Relaxed structures: Fm-3m Pt(111) on P63/mmc Pr(0001)

7 cells of Pt(111) on 4 of Pr(0001), with [3-1-2] along [11-20]; the film is strained by +1.2% and +1.2% in the plane and −1.5% along its normal. The learned potential PET-MAD placed the film on the substrate, for up to three pairs of terminations. DFT then relaxed up to 6 Å on each side of the interface, with the rest of the substrate held and the rest of the film rigid, and the same atoms of each slab alone.

The interface (Pr16Pt42), relaxed in r2SCAN+rVV10:
58
Lattice="7.4543 0 0 -3.7272 6.4556 0 0 0 35.84" pbc="T T F"
Pr 0.005 2.146 6.793
Pr 3.732 2.146 6.793
Pr -1.859 5.374 6.793
Pr 1.869 5.374 6.793
Pr -1.854 3.219 9.579
Pr 1.873 3.219 9.579
Pr -3.718 6.447 9.579
Pr 0.01 6.447 9.579
Pr 3.837 2.249 12.643
Pr 0.108 2.313 12.568
Pr -1.786 5.519 12.585
Pr 1.973 5.536 12.656
Pr 1.229 0.794 15.841
Pr 3.152 3.998 15.847
Pr -0.596 4.052 15.844
Pr 4.99 0.782 15.882
Pt -0.096 2.147 18.037
Pt 2.604 2.187 18.048
Pt 1.235 4.496 18.043
Pt -1.116 5.926 18.032
Pt 3.579 5.851 18.043
Pt 5.017 3.504 18.06
Pt 4.972 0.79 18.552
Pt 1.228 2.938 20.428
Pt 0.703 0.18 20.489
Pt 3.874 3.872 20.491
Pt -0.908 4.774 20.482
Pt 3.289 1.079 20.567
Pt 6.043 2.088 20.571
Pt 1.803 5.651 20.572
Pt 6.549 0.477 22.778
Pt 1.733 1.407 22.761
Pt 4.413 2.325 22.777
Pt -0.361 3.259 22.76
Pt 2.288 4.146 22.764
Pt -2.507 5.087 22.763
Pt 0.15 6.006 22.776
Pt 4.943 0.785 24.977
Pt 0.151 1.707 24.977
Pt 2.813 2.63 24.977
Pt -1.979 3.552 24.977
Pt 0.684 4.474 24.977
Pt 3.346 5.396 24.977
Pt -1.446 6.318 24.977
Pt 0.683 0.171 27.19
Pt 3.345 1.093 27.19
Pt 6.008 2.015 27.19
Pt 1.216 2.938 27.19
Pt 3.878 3.86 27.19
Pt -0.914 4.782 27.19
Pt 1.748 5.704 27.19
Pt 6.537 0.48 29.443
Pt 1.745 1.402 29.443
Pt 4.407 2.324 29.443
Pt -0.385 3.246 29.443
Pt 2.277 4.169 29.443
Pt -2.515 5.091 29.443
Pt 0.148 6.013 29.443

The strained slab of Fm-3m Pt(111) alone (Pt42), relaxed in r2SCAN+rVV10:
42
Lattice="7.4543 0 0 -3.7272 6.4556 0 0 0 25.6" pbc="T T F"
Pt 4.795 0.754 7.228
Pt 0.003 1.676 7.228
Pt 2.665 2.598 7.228
Pt 5.327 3.52 7.228
Pt 0.535 4.443 7.228
Pt 3.197 5.365 7.228
Pt -1.595 6.287 7.228
Pt 0.536 0.136 9.481
Pt 3.198 1.058 9.481
Pt 5.86 1.98 9.481
Pt 1.068 2.902 9.481
Pt 3.731 3.825 9.481
Pt -1.061 4.747 9.481
Pt 1.601 5.669 9.481
Pt 6.393 0.442 11.695
Pt 1.601 1.364 11.695
Pt 4.263 2.286 11.695
Pt -0.529 3.209 11.695
Pt 2.133 4.131 11.695
Pt -2.659 5.053 11.695
Pt 0.003 5.975 11.695
Pt 4.797 0.749 13.906
Pt 0.005 1.672 13.906
Pt 2.667 2.594 13.906
Pt 5.33 3.516 13.906
Pt 0.538 4.438 13.906
Pt 3.2 5.361 13.906
Pt -1.592 6.283 13.906
Pt 0.537 0.135 16.119
Pt 3.199 1.058 16.119
Pt 5.862 1.98 16.119
Pt 1.07 2.902 16.119
Pt 3.732 3.824 16.119
Pt -1.06 4.747 16.119
Pt 1.602 5.669 16.119
Pt 6.391 0.444 18.372
Pt 1.599 1.366 18.372
Pt 4.261 2.288 18.372
Pt -0.531 3.211 18.372
Pt 2.131 4.133 18.372
Pt -2.661 5.055 18.372
Pt 0.002 5.977 18.372
